Relaxed structures from a DFT study of these cases:
- W on In's site with added H near the interface of amorphous Al2O3 on bixbyite In2O3(001)
- W on In's site near the interface of amorphous Al2O3 on bixbyite In2O3(001)

They can include metastable forms and reference structures, such as a clean host or a free molecule. Learned potentials proposed many of the starting structures, and made any amorphous part.

A periodic cell (Al44In47O138W, charge +3), relaxed in HSE06:
230
Lattice="10.1571 0 0 0 10.1571 0 0 0 26.5713" pbc="T T T"
O 9.628 3.256 0
O 6.466 4.015 0.167
O 1.991 4.503 0.297
O 3.905 9.513 0.356
In 2.726 7.809 0.961
In 7.905 2.714 1.117
In 0.118 4.971 1.103
In 0.252 9.869 1.076
In 5.332 0.59 1.243
In 7.652 7.784 1.156
In 2.745 2.787 1.259
In 5.406 5.451 1.294
O 9.349 1.263 2.108
O 1.237 6.447 2.148
O 6.351 9.113 2.143
O 4.232 4.057 2.249
O 4.048 6.811 2.34
O 1.751 9.189 2.417
O 8.777 4.144 2.491
O 6.845 6.364 2.543
O 9.115 8.685 2.484
O 3.709 1.35 2.558
O 6.54 1.746 2.636
O 1.415 3.641 2.703
In 7.862 0.141 3.319
In 2.695 5.257 3.306
In 0.52 7.774 3.639
In 10.018 2.679 3.673
In 5.565 7.775 3.661
In 4.959 2.688 3.756
In 2.71 0.16 3.983
In 7.837 5.231 4.058
O 1.389 1.701 4.838
O 6.484 3.686 4.84
O 9.16 6.809 4.818
O 4.056 8.732 4.766
O 8.79 1.271 4.881
O 3.699 4.147 4.92
O 1.776 6.359 4.886
O 6.841 9.196 4.867
O 6.369 6.443 5.246
O 1.304 9.11 5.212
O 4.144 1.34 5.284
O 9.246 4.035 5.267
In 0.201 0.496 6.195
In 2.727 2.707 6.196
In 7.824 2.695 6.206
In 5.268 4.898 6.215
In 0.21 5.583 6.196
In 2.724 7.777 6.189
In 7.806 7.776 6.188
In 5.278 9.965 6.181
O 6.391 1.348 7.178
O 1.305 4.048 7.216
O 4.153 6.432 7.203
O 9.24 9.122 7.177
O 3.706 9.191 7.55
O 1.757 1.285 7.587
O 6.844 4.109 7.579
O 8.789 6.364 7.583
O 1.4 6.812 7.648
O 6.476 8.735 7.636
O 9.152 1.737 7.658
O 4.065 3.656 7.672
In 7.814 0.152 8.354
In 2.734 5.234 8.383
In 0.54 2.695 8.73
In 5.603 2.674 8.719
In 4.931 7.777 8.705
In 10.02 7.789 8.714
In 2.732 0.161 9.062
In 7.823 5.224 9.074
O 6.835 1.234 9.917
O 4.065 1.712 9.945
O 6.466 6.799 9.897
O 1.391 8.761 9.89
O 8.792 9.213 9.932
O 9.182 3.661 9.965
O 1.784 4.111 9.97
O 3.688 6.364 9.951
O 6.401 4.021 10.306
O 4.158 9.131 10.306
O 1.281 1.358 10.354
O 9.25 6.42 10.351
In 7.798 2.639 11.218
In 0.257 4.907 11.23
In 5.255 5.552 11.185
In 2.769 7.822 11.247
In 7.825 7.791 11.214
In 5.269 0.481 11.253
In 2.684 2.657 11.309
In 0.187 9.98 11.268
O 4.121 4.04 12.191
O 6.363 9.042 12.227
O 1.376 6.437 12.261
O 9.221 1.372 12.385
O 6.444 1.723 12.593
O 7.013 6.087 12.6
O 9.171 8.742 12.637
O 4.197 6.856 12.665
O 1.764 9.171 12.677
O 1.314 3.701 12.754
O 8.538 4.068 12.78
O 3.57 1.344 12.856
In 7.761 0.087 13.39
In 2.808 5.309 13.37
In 4.923 2.738 13.725
In 0.526 7.729 13.73
In 10.029 2.68 13.902
In 5.516 7.864 13.911
W 7.831 5.268 14.06
In 2.551 0.097 14.287
O 9.024 6.507 14.297
O 7.091 8.86 14.818
O 4.086 4.48 14.873
O 6.759 3.647 14.952
O 6.348 6.048 15.036
O 4.2 9.127 14.987
O 0.987 1.339 15.09
O 2.065 6.296 15.147
O 8.582 1.06 15.236
O 5.694 1.403 15.153
O 9.197 4.14 15.224
O 0.982 8.833 15.48
Al 7.202 2.047 15.757
Al 10.064 0.126 16.128
Al 4.742 0.255 16.084
Al 5.8 4.697 16.117
O 1.523 3.824 16.242
Al 2.973 4.9 16.243
O 3.269 1.157 16.288
Al 7.324 8.946 16.512
Al 10.114 4.732 16.616
Al 1.504 7.288 16.619
Al 1.829 2.056 16.758
O 10.12 6.449 16.994
O 8.973 9.139 17.042
O 4.498 4.085 17.181
O 6.08 10.072 17.192
O 7.233 4.919 17.318
O 6.742 7.606 17.412
O 7.202 2.178 17.503
O 2.718 6.117 17.531
O 0.586 1.004 17.553
O 9.602 3.863 18.134
O 1.313 8.353 18.107
O 2.289 2.817 18.412
Al 7.836 3.562 18.356
Al 7.4 6.314 18.376
Al 9.716 8.157 18.412
Al 4.027 3.179 18.629
O 4.132 8.622 18.58
Al 6.486 0.896 18.703
Al 5.744 8.213 18.816
Al 0.673 0.658 19.328
O 4.882 1.728 19.271
Al 0.846 3.542 19.256
Al 2.76 5.809 19.255
Al 2.604 8.711 19.303
O 8.76 6.939 19.386
O 6.079 6.601 19.503
O 6.717 9.463 19.573
O 6.839 3.97 19.718
O 9.631 9.514 19.652
O 2.328 0.224 19.839
O 3.946 4.54 19.755
O 7.653 1.473 19.992
O 1.348 5.029 19.954
O 0.192 2.175 20.145
O 2.441 7.229 20.291
Al 8.145 9.878 20.697
Al 3.94 0.98 20.799
Al 5.986 5.398 20.792
Al 6.545 2.602 20.955
Al 8.577 6.826 21.269
Al 9.306 2.273 21.634
O 3.168 2.484 21.56
Al 3.836 4.271 21.581
O 4.507 6.142 21.578
O 5.577 1.238 21.705
Al 1.66 6.238 21.682
O 5.539 3.905 21.816
O 7.418 5.66 21.78
O 7.825 8.391 21.779
O 3.788 9.489 21.781
O 9.159 0.542 22.023
O 10.071 6.222 22.021
O 7.807 2.954 22.122
Al 4.048 7.692 22.274
O 2.384 4.717 22.446
O 0.165 3.421 22.497
Al 1.835 2.867 22.786
O 1.503 0.987 22.919
O 2.411 7.41 22.861
Al 2.958 0.012 23.201
Al 7.025 4.215 23.173
Al 0.025 0.1 23.414
Al 10.012 4.995 23.409
Al 6.956 8.343 23.397
Al 5.755 1.212 23.473
O 5.247 7.806 23.595
O 0.144 8.605 23.969
O 6.944 10.073 23.985
O 4.134 0.953 24.108
O 6.208 2.748 24.177
O 8.505 4.701 24.204
O 6.195 5.415 24.189
O 0.938 5.897 24.543
O 7.997 7.429 24.451
O 1.692 3.219 24.558
Al 1.794 7.74 24.572
O 2.53 9.386 24.664
O 9.53 1.107 24.774
Al 4.886 6.379 24.91
O 4.128 4.601 25.204
Al 2.36 4.917 25.222
Al 7.55 5.858 25.272
Al 7.97 0.402 25.386
Al 9.489 7.835 25.42
O 3.177 6.827 25.481
Al 0.518 2.308 25.569
Al 5.286 3.296 25.58
Al 3.266 0.508 25.752
O 6.075 6.734 26.314
O 0.927 8.106 26.335
O 8.661 9.202 26.329
O 4.248 2.034 26.433
O 1.629 1.217 26.524
O 6.983 1.199 26.534
O 8.843 6.388 26.554

A periodic cell (Al44In47O138W, charge +2, net moment 1 μB), relaxed in HSE06:
230
Lattice="10.1571 0 0 0 10.1571 0 0 0 26.5713" pbc="T T T"
O 9.627 3.248 0
O 6.463 4.006 0.171
O 1.99 4.495 0.291
O 3.903 9.508 0.353
In 2.72 7.805 0.963
In 7.902 2.707 1.122
In 0.119 4.96 1.109
In 0.247 9.867 1.08
In 5.327 0.587 1.246
In 7.65 7.778 1.157
In 2.743 2.783 1.26
In 5.402 5.447 1.294
O 9.344 1.26 2.108
O 1.232 6.445 2.145
O 6.346 9.108 2.137
O 4.225 4.054 2.247
O 4.043 6.807 2.336
O 1.746 9.186 2.415
O 8.768 4.143 2.49
O 6.839 6.362 2.54
O 9.111 8.684 2.481
O 3.7 1.346 2.556
O 6.531 1.742 2.634
O 1.402 3.641 2.696
In 7.854 0.138 3.326
In 2.687 5.255 3.314
In 0.512 7.77 3.646
In 10.008 2.68 3.684
In 5.556 7.776 3.668
In 4.949 2.686 3.763
In 2.698 0.161 3.992
In 7.825 5.231 4.065
O 1.378 1.702 4.837
O 6.472 3.687 4.836
O 9.145 6.812 4.813
O 4.041 8.732 4.761
O 8.778 1.275 4.877
O 3.687 4.144 4.915
O 1.761 6.361 4.882
O 6.826 9.197 4.861
O 6.355 6.444 5.242
O 1.287 9.113 5.209
O 4.13 1.341 5.282
O 9.233 4.037 5.266
In 0.185 0.497 6.21
In 2.713 2.709 6.21
In 7.807 2.696 6.218
In 5.25 4.902 6.226
In 0.192 5.589 6.209
In 2.706 7.779 6.2
In 7.79 7.78 6.198
In 5.262 9.968 6.192
O 6.373 1.355 7.177
O 1.292 4.051 7.209
O 4.13 6.437 7.194
O 9.218 9.123 7.179
O 3.682 9.199 7.542
O 1.74 1.288 7.583
O 6.825 4.117 7.569
O 8.766 6.364 7.573
O 1.372 6.817 7.647
O 6.45 8.743 7.627
O 9.139 1.734 7.651
O 4.05 3.664 7.671
In 7.79 0.158 8.376
In 2.71 5.239 8.404
In 0.519 2.705 8.742
In 5.59 2.689 8.74
In 4.907 7.784 8.717
In 9.987 7.785 8.737
In 2.71 0.166 9.072
In 7.795 5.236 9.081
O 6.813 1.258 9.919
O 4.041 1.721 9.93
O 9.147 3.659 9.931
O 3.675 6.374 9.938
O 6.445 6.816 9.878
O 1.361 8.766 9.885
O 8.758 9.207 9.935
O 1.735 4.125 9.973
O 1.264 1.361 10.347
O 6.386 4.048 10.302
O 9.213 6.422 10.345
O 4.129 9.145 10.298
In 7.781 2.672 11.241
In 5.253 5.587 11.222
In 2.738 7.821 11.245
In 5.234 0.503 11.276
In 2.671 2.674 11.305
In 0.175 4.888 11.275
In 7.786 7.78 11.256
In 0.152 9.992 11.272
O 4.119 4.042 12.148
O 1.324 6.436 12.248
O 6.333 9.086 12.221
O 9.199 1.37 12.381
O 6.428 1.761 12.593
O 9.149 8.756 12.637
O 1.312 3.68 12.742
O 8.604 4.097 12.739
O 6.876 6.248 12.651
O 4.105 6.875 12.652
O 1.74 9.188 12.665
O 3.586 1.336 12.834
In 2.765 5.295 13.335
In 7.724 0.104 13.393
In 4.908 2.757 13.747
In 0.512 7.748 13.718
In 10.001 2.701 13.903
In 5.539 7.788 13.89
W 7.842 5.303 14.091
In 2.569 0.091 14.269
O 9.098 6.482 14.3
O 3.925 4.362 14.805
O 7.096 8.858 14.813
O 6.726 3.646 14.957
O 4.213 9.116 14.964
O 1.013 1.353 15.082
O 5.742 1.371 15.133
O 6.258 6.069 15.081
O 8.6 1.06 15.241
O 2.066 6.303 15.157
O 9.169 4.086 15.298
O 0.99 8.84 15.477
Al 7.228 2.074 15.738
Al 10.082 0.142 16.112
Al 4.772 0.24 16.05
Al 5.921 4.73 16.186
Al 2.965 4.911 16.207
O 3.309 1.164 16.289
O 1.512 3.838 16.291
Al 7.352 8.947 16.495
Al 10.098 4.732 16.643
Al 1.516 7.29 16.607
Al 1.856 2.063 16.734
O 10.126 6.463 17.039
O 8.996 9.155 17.044
O 4.548 4.122 17.149
O 6.083 10.046 17.204
O 7.311 4.918 17.371
O 6.815 7.611 17.434
O 0.615 1.014 17.545
O 7.215 2.181 17.498
O 2.732 6.114 17.53
O 1.346 8.365 18.098
O 9.631 3.867 18.19
O 2.339 2.811 18.412
Al 7.876 3.535 18.391
Al 7.464 6.324 18.401
Al 9.748 8.147 18.391
Al 4.075 3.191 18.588
O 4.168 8.59 18.616
Al 6.511 0.896 18.686
Al 5.792 8.219 18.808
Al 2.8 5.809 19.246
Al 0.706 0.652 19.309
O 4.916 1.739 19.269
Al 0.899 3.53 19.259
Al 2.629 8.703 19.298
O 8.809 6.946 19.416
O 6.13 6.608 19.515
O 6.746 9.475 19.582
O 9.664 9.512 19.646
O 6.848 3.959 19.73
O 3.992 4.537 19.741
O 2.362 0.22 19.832
O 7.689 1.487 19.981
O 1.407 5.011 19.982
O 0.239 2.162 20.152
O 2.452 7.224 20.289
Al 8.178 9.871 20.684
Al 3.951 0.977 20.777
Al 6.001 5.387 20.782
Al 6.553 2.592 20.95
Al 8.594 6.82 21.276
Al 9.317 2.267 21.614
O 3.18 2.475 21.556
Al 3.849 4.258 21.569
O 4.517 6.133 21.567
O 5.588 1.229 21.7
Al 1.675 6.211 21.663
O 5.55 3.897 21.824
O 7.429 5.653 21.785
O 7.846 8.388 21.783
O 3.8 9.482 21.78
O 9.171 0.539 22.02
O 10.086 6.206 22.023
O 7.817 2.942 22.123
Al 4.051 7.683 22.259
O 0.173 3.415 22.491
O 2.407 4.702 22.46
Al 1.845 2.862 22.78
O 1.513 0.983 22.922
O 2.417 7.391 22.854
Al 2.97 0.009 23.194
Al 7.032 4.21 23.165
Al 0.032 0.097 23.41
Al 10.021 4.985 23.407
Al 6.963 8.337 23.388
Al 5.762 1.207 23.467
O 5.253 7.795 23.584
O 0.15 8.601 23.965
O 6.947 10.065 23.984
O 4.142 0.949 24.107
O 6.216 2.739 24.179
O 8.512 4.695 24.203
O 6.201 5.405 24.19
O 8.002 7.425 24.448
O 0.941 5.891 24.545
O 1.691 3.213 24.555
Al 1.801 7.731 24.561
O 2.54 9.377 24.654
O 9.532 1.101 24.772
Al 4.89 6.371 24.904
O 4.131 4.593 25.204
Al 2.364 4.91 25.217
Al 7.556 5.854 25.268
Al 7.971 0.397 25.384
Al 9.494 7.83 25.418
O 3.181 6.819 25.476
Al 0.518 2.303 25.567
Al 5.29 3.287 25.579
Al 3.267 0.502 25.747
O 6.076 6.727 26.31
O 0.931 8.104 26.33
O 8.663 9.197 26.325
O 4.247 2.028 26.432
O 1.629 1.21 26.519
O 6.983 1.191 26.534
O 8.844 6.384 26.552

A periodic cell (Al44In47O138W, charge +1), relaxed in HSE06:
230
Lattice="10.1571 0 0 0 10.1571 0 0 0 26.5713" pbc="T T T"
O 9.587 3.223 0.005
O 6.442 3.98 0.189
O 1.953 4.505 0.275
O 3.87 9.485 0.364
In 2.678 7.78 0.958
In 7.87 2.68 1.13
In 0.082 4.946 1.093
In 0.212 9.839 1.086
In 2.711 2.785 1.247
In 7.612 7.752 1.153
In 5.292 0.566 1.256
In 5.352 5.425 1.27
O 9.306 1.232 2.119
O 6.311 9.083 2.148
O 1.186 6.423 2.156
O 4.19 4.038 2.258
O 4.002 6.785 2.33
O 1.708 9.159 2.427
O 8.737 4.121 2.497
O 6.793 6.334 2.538
O 9.07 8.654 2.491
O 3.658 1.33 2.562
O 6.494 1.716 2.646
O 1.367 3.617 2.693
In 7.815 0.108 3.34
In 2.646 5.23 3.319
In 9.973 2.656 3.69
In 0.471 7.742 3.659
In 5.517 7.745 3.673
In 4.903 2.661 3.773
In 2.66 0.135 3.999
In 7.779 5.201 4.069
O 1.336 1.673 4.844
O 9.1 6.782 4.832
O 4 8.697 4.771
O 8.737 1.247 4.888
O 6.429 3.655 4.854
O 3.644 4.113 4.928
O 1.721 6.331 4.891
O 6.783 9.163 4.881
O 1.247 9.084 5.222
O 4.09 1.306 5.294
O 9.185 4.007 5.274
O 6.31 6.409 5.251
In 0.142 0.465 6.226
In 2.67 2.673 6.228
In 7.762 2.664 6.238
In 5.206 4.868 6.248
In 0.145 5.554 6.224
In 2.665 7.745 6.217
In 7.744 7.745 6.223
In 5.217 9.93 6.217
O 6.333 1.313 7.196
O 1.243 4.011 7.212
O 4.091 6.403 7.223
O 9.169 9.091 7.197
O 1.694 1.25 7.592
O 6.777 4.082 7.598
O 8.711 6.327 7.603
O 1.32 6.778 7.65
O 3.64 9.162 7.555
O 9.095 1.702 7.664
O 4.008 3.629 7.687
O 6.407 8.693 7.669
In 7.749 0.129 8.413
In 2.656 5.201 8.422
In 5.544 2.649 8.773
In 0.471 2.667 8.771
In 4.86 7.749 8.764
In 9.94 7.746 8.762
In 2.654 0.118 9.095
In 7.748 5.195 9.126
O 6.764 1.235 9.945
O 3.998 1.669 9.931
O 1.321 8.705 9.89
O 9.086 3.62 9.953
O 1.676 4.091 9.968
O 3.617 6.341 9.961
O 6.39 6.768 9.996
O 8.729 9.172 9.956
O 6.341 4.023 10.345
O 4.076 9.095 10.311
O 1.22 1.31 10.353
O 9.141 6.389 10.384
In 5.173 0.448 11.318
In 2.633 2.631 11.311
In 7.724 2.631 11.299
In 0.107 4.849 11.314
In 5.16 5.531 11.255
In 2.699 7.779 11.3
In 7.746 7.791 11.297
In 0.129 9.924 11.321
O 4.067 3.997 12.144
O 6.309 9.05 12.208
O 1.281 6.383 12.291
O 9.128 1.276 12.36
O 6.361 1.716 12.643
O 1.726 9.152 12.639
O 1.25 3.618 12.689
O 4.106 6.789 12.705
O 9.116 8.657 12.709
O 3.56 1.273 12.814
O 8.598 4.007 12.788
O 6.945 6.145 13.007
In 7.635 0.042 13.423
In 2.669 5.202 13.392
In 4.859 2.686 13.803
In 0.532 7.711 13.825
In 9.927 2.669 13.859
W 8.095 5.407 14.208
In 2.469 0.148 14.298
In 5.253 7.637 14.255
O 3.595 4.004 14.752
O 6.878 8.871 14.874
O 6.85 3.692 14.983
O 8.757 6.939 14.97
O 1.014 1.593 15.104
O 1.989 6.533 15.101
O 4.062 9.134 15.053
O 8.616 1.152 15.17
O 5.748 1.329 15.239
O 9.419 4.371 15.269
O 0.911 9.152 15.288
O 4.974 6.063 15.662
Al 7.215 2.069 15.76
Al 7.949 8.197 16.031
Al 4.71 0.224 16.129
Al 10.086 0.29 16.091
O 3.271 1.208 16.247
Al 6.096 4.827 16.217
Al 3.406 4.98 16.255
O 1.699 4.028 16.448
Al 1.909 2.22 16.709
Al 0.149 4.83 16.747
Al 1.743 7.208 16.748
O 9.104 9.13 16.956
O 4.763 3.941 17.07
O 0.122 6.555 17.188
O 6.99 7.568 17.317
O 7.492 4.922 17.381
O 0.619 1.162 17.521
O 7.33 2.1 17.523
O 2.907 6.112 17.61
O 5.579 9.928 17.569
O 1.502 8.524 17.954
O 9.789 3.963 18.28
Al 8.018 3.5 18.403
Al 7.595 6.35 18.417
Al 9.9 8.186 18.358
O 2.472 2.796 18.463
Al 4.204 3.193 18.549
Al 5.841 8.316 18.581
Al 6.536 0.838 18.703
O 4.141 8.017 18.973
Al 0.786 0.766 19.255
Al 1.125 3.617 19.34
Al 2.6 8.742 19.337
O 5.036 1.818 19.381
Al 3.371 6.234 19.4
O 6.223 6.631 19.415
O 8.914 7.002 19.427
O 6.869 9.417 19.547
O 4.318 4.584 19.619
O 9.792 9.573 19.592
O 2.473 0.291 19.745
O 6.964 3.937 19.711
O 7.73 1.464 20.019
O 0.311 2.24 20.156
O 1.919 4.91 20.224
O 2.089 7.345 20.26
Al 5.961 5.332 20.592
Al 8.269 9.858 20.641
Al 3.952 1.033 20.779
Al 6.507 2.586 20.908
O 4.277 6.285 21.189
Al 8.583 6.81 21.25
Al 3.7 4.26 21.393
O 3.114 2.497 21.498
Al 9.288 2.295 21.566
Al 1.685 6.189 21.627
O 5.555 1.246 21.734
O 7.325 5.703 21.725
O 5.462 3.969 21.768
O 7.917 8.401 21.783
O 3.75 9.521 21.769
O 9.204 0.561 22
O 10.073 6.136 21.981
O 7.774 2.967 22.098
Al 4.008 7.74 22.195
O 0.168 3.415 22.497
O 2.507 4.694 22.663
Al 1.847 2.886 22.816
O 2.415 7.376 22.846
O 1.514 1 22.953
Al 6.959 4.254 23.087
Al 2.955 0.021 23.206
Al 6.962 8.327 23.333
Al 0.024 0.105 23.402
Al 9.987 4.981 23.393
Al 5.75 1.213 23.481
O 5.246 7.752 23.473
O 0.135 8.602 23.963
O 6.922 10.048 23.978
O 4.131 0.94 24.129
O 6.176 2.756 24.171
O 8.457 4.713 24.155
O 6.147 5.41 24.173
O 7.972 7.427 24.435
Al 1.779 7.72 24.534
O 1.66 3.182 24.597
O 0.885 5.899 24.552
O 2.525 9.364 24.654
O 9.503 1.076 24.781
Al 4.848 6.358 24.903
Al 2.339 4.888 25.172
Al 7.52 5.853 25.234
O 4.122 4.597 25.31
Al 7.943 0.364 25.382
Al 9.475 7.809 25.405
O 3.153 6.82 25.451
Al 0.481 2.273 25.579
Al 5.272 3.27 25.59
Al 3.239 0.483 25.758
O 6.045 6.723 26.3
O 0.902 8.096 26.336
O 8.634 9.169 26.33
O 4.221 2.008 26.446
O 1.597 1.186 26.536
O 6.952 1.163 26.533
O 8.806 6.365 26.54

A periodic cell (Al44In47O138W, charge +1, net moment 2 μB), relaxed in HSE06:
230
Lattice="10.1571 0 0 0 10.1571 0 0 0 26.5713" pbc="T T T"
O 9.585 3.226 0.006
O 6.44 3.983 0.189
O 1.95 4.504 0.278
O 3.869 9.489 0.366
In 2.678 7.783 0.96
In 7.868 2.683 1.131
In 0.08 4.948 1.096
In 0.211 9.841 1.088
In 7.61 7.754 1.155
In 5.291 0.569 1.256
In 2.709 2.786 1.25
In 5.351 5.428 1.273
O 9.305 1.234 2.121
O 6.31 9.086 2.149
O 1.185 6.424 2.158
O 4.189 4.04 2.259
O 4.001 6.787 2.333
O 1.707 9.161 2.43
O 8.736 4.123 2.5
O 6.792 6.336 2.541
O 9.069 8.656 2.493
O 3.658 1.332 2.565
O 6.494 1.719 2.646
O 1.366 3.618 2.697
In 7.814 0.11 3.342
In 2.645 5.233 3.322
In 9.972 2.659 3.694
In 0.469 7.744 3.662
In 5.516 7.748 3.675
In 4.904 2.663 3.774
In 2.659 0.137 4.001
In 7.78 5.204 4.073
O 1.335 1.674 4.848
O 9.1 6.785 4.836
O 3.999 8.7 4.774
O 8.737 1.249 4.891
O 6.43 3.656 4.856
O 3.645 4.116 4.928
O 1.72 6.334 4.896
O 6.783 9.166 4.882
O 1.244 9.085 5.224
O 4.09 1.309 5.295
O 9.185 4.009 5.28
O 6.311 6.412 5.253
In 0.139 0.465 6.229
In 2.671 2.676 6.228
In 7.762 2.664 6.243
In 5.207 4.871 6.248
In 0.145 5.559 6.231
In 2.662 7.749 6.222
In 7.743 7.748 6.226
In 5.217 9.933 6.22
O 6.334 1.316 7.202
O 1.247 4.015 7.215
O 4.091 6.408 7.22
O 9.169 9.092 7.209
O 1.696 1.25 7.592
O 6.779 4.087 7.599
O 8.71 6.33 7.607
O 3.637 9.163 7.558
O 9.094 1.698 7.669
O 4.011 3.633 7.685
O 1.317 6.784 7.661
O 6.403 8.698 7.664
In 7.746 0.122 8.422
In 2.667 5.21 8.422
In 0.477 2.664 8.764
In 5.548 2.659 8.774
In 4.859 7.75 8.768
In 9.928 7.747 8.779
In 2.656 0.12 9.097
In 7.741 5.208 9.128
O 6.764 1.237 9.947
O 4.002 1.675 9.925
O 9.096 3.62 9.948
O 1.312 8.71 9.904
O 1.689 4.089 9.962
O 3.621 6.343 9.965
O 6.391 6.782 9.978
O 8.71 9.161 9.981
O 6.355 4.031 10.35
O 4.073 9.105 10.315
O 1.223 1.31 10.355
O 9.139 6.386 10.398
In 5.176 0.462 11.321
In 2.647 2.631 11.305
In 7.737 2.633 11.28
In 0.133 4.845 11.28
In 5.199 5.56 11.295
In 2.691 7.784 11.293
In 0.113 9.935 11.321
In 7.723 7.762 11.354
O 4.08 4.003 12.131
O 6.297 9.078 12.235
O 1.235 6.384 12.318
O 9.136 1.31 12.368
O 6.381 1.755 12.644
O 1.258 3.612 12.678
O 4.043 6.811 12.688
O 9.121 8.684 12.729
O 1.711 9.158 12.658
O 3.584 1.272 12.803
O 8.623 4.06 12.784
O 6.82 6.246 12.941
In 7.635 0.076 13.441
In 2.681 5.203 13.362
In 4.86 2.702 13.802
In 0.526 7.714 13.819
In 9.979 2.659 13.893
W 8.047 5.33 14.165
In 5.337 7.629 14.159
In 2.533 0.104 14.288
O 3.599 4.019 14.742
O 8.754 6.885 14.886
O 6.929 8.882 14.877
O 6.812 3.752 14.996
O 4.144 9.135 15
O 1.051 1.47 15.08
O 2.062 6.412 15.141
O 8.651 1.163 15.173
O 5.794 1.356 15.228
O 9.402 4.241 15.289
O 1.031 8.988 15.398
O 5.064 6.09 15.625
Al 7.26 2.104 15.757
Al 7.987 8.155 16.006
Al 4.766 0.218 16.1
Al 10.143 0.231 16.096
O 3.312 1.188 16.244
Al 3.296 5.03 16.21
Al 6.01 4.797 16.291
O 1.677 3.974 16.44
Al 1.937 2.183 16.719
Al 0.131 4.803 16.722
Al 1.7 7.275 16.696
O 9.129 9.109 16.929
O 4.672 3.954 17.074
O 0.093 6.548 17.136
O 7.027 7.569 17.313
O 7.46 4.917 17.373
O 0.64 1.133 17.515
O 7.323 2.114 17.521
O 2.866 6.143 17.6
O 5.6 9.924 17.556
O 1.476 8.516 17.997
O 9.774 3.975 18.287
Al 8.013 3.505 18.405
Al 7.603 6.342 18.413
Al 9.886 8.184 18.372
O 2.449 2.775 18.477
Al 4.17 3.191 18.559
Al 5.848 8.313 18.567
Al 6.529 0.84 18.701
O 4.143 8.019 18.964
Al 0.784 0.759 19.259
Al 1.106 3.619 19.338
Al 2.605 8.739 19.348
O 5.025 1.819 19.375
Al 3.347 6.23 19.381
O 6.225 6.63 19.401
O 8.919 6.991 19.431
O 6.859 9.419 19.55
O 4.302 4.586 19.62
O 9.768 9.58 19.59
O 6.956 3.945 19.71
O 2.469 0.287 19.757
O 7.718 1.469 20.015
O 0.298 2.236 20.152
O 1.901 4.917 20.213
O 2.104 7.348 20.282
Al 5.953 5.344 20.592
Al 8.255 9.864 20.644
Al 3.949 1.033 20.782
Al 6.502 2.593 20.907
O 4.287 6.283 21.192
Al 8.582 6.812 21.255
Al 3.702 4.264 21.395
O 3.113 2.5 21.499
Al 9.284 2.297 21.567
Al 1.683 6.187 21.632
O 5.553 1.25 21.733
O 7.32 5.708 21.726
O 5.461 3.971 21.767
O 7.912 8.403 21.785
O 3.752 9.521 21.773
O 9.195 0.564 22.002
O 10.07 6.139 21.988
O 7.772 2.972 22.095
Al 4.005 7.738 22.193
O 0.166 3.415 22.497
O 2.501 4.696 22.655
Al 1.845 2.887 22.814
O 2.417 7.373 22.855
O 1.511 1 22.951
Al 6.956 4.258 23.086
Al 2.953 0.02 23.208
Al 6.957 8.328 23.335
Al 0.02 0.107 23.402
Al 9.986 4.981 23.396
Al 5.746 1.215 23.48
O 5.242 7.753 23.477
O 0.133 8.604 23.965
O 6.918 10.05 23.979
O 4.127 0.942 24.129
O 6.174 2.758 24.17
O 8.454 4.715 24.156
O 6.145 5.411 24.175
O 7.969 7.429 24.437
Al 1.778 7.722 24.539
O 1.658 3.183 24.596
O 0.884 5.897 24.556
O 2.521 9.367 24.658
O 9.501 1.078 24.782
Al 4.846 6.362 24.903
Al 2.335 4.888 25.177
Al 7.518 5.854 25.236
O 4.118 4.599 25.306
Al 7.94 0.367 25.383
Al 9.472 7.812 25.407
O 3.151 6.823 25.46
Al 0.479 2.275 25.58
Al 5.27 3.274 25.589
Al 3.237 0.487 25.759
O 6.042 6.725 26.302
O 0.899 8.098 26.339
O 8.631 9.172 26.332
O 4.22 2.012 26.447
O 1.595 1.189 26.538
O 6.95 1.166 26.534
O 8.804 6.367 26.541
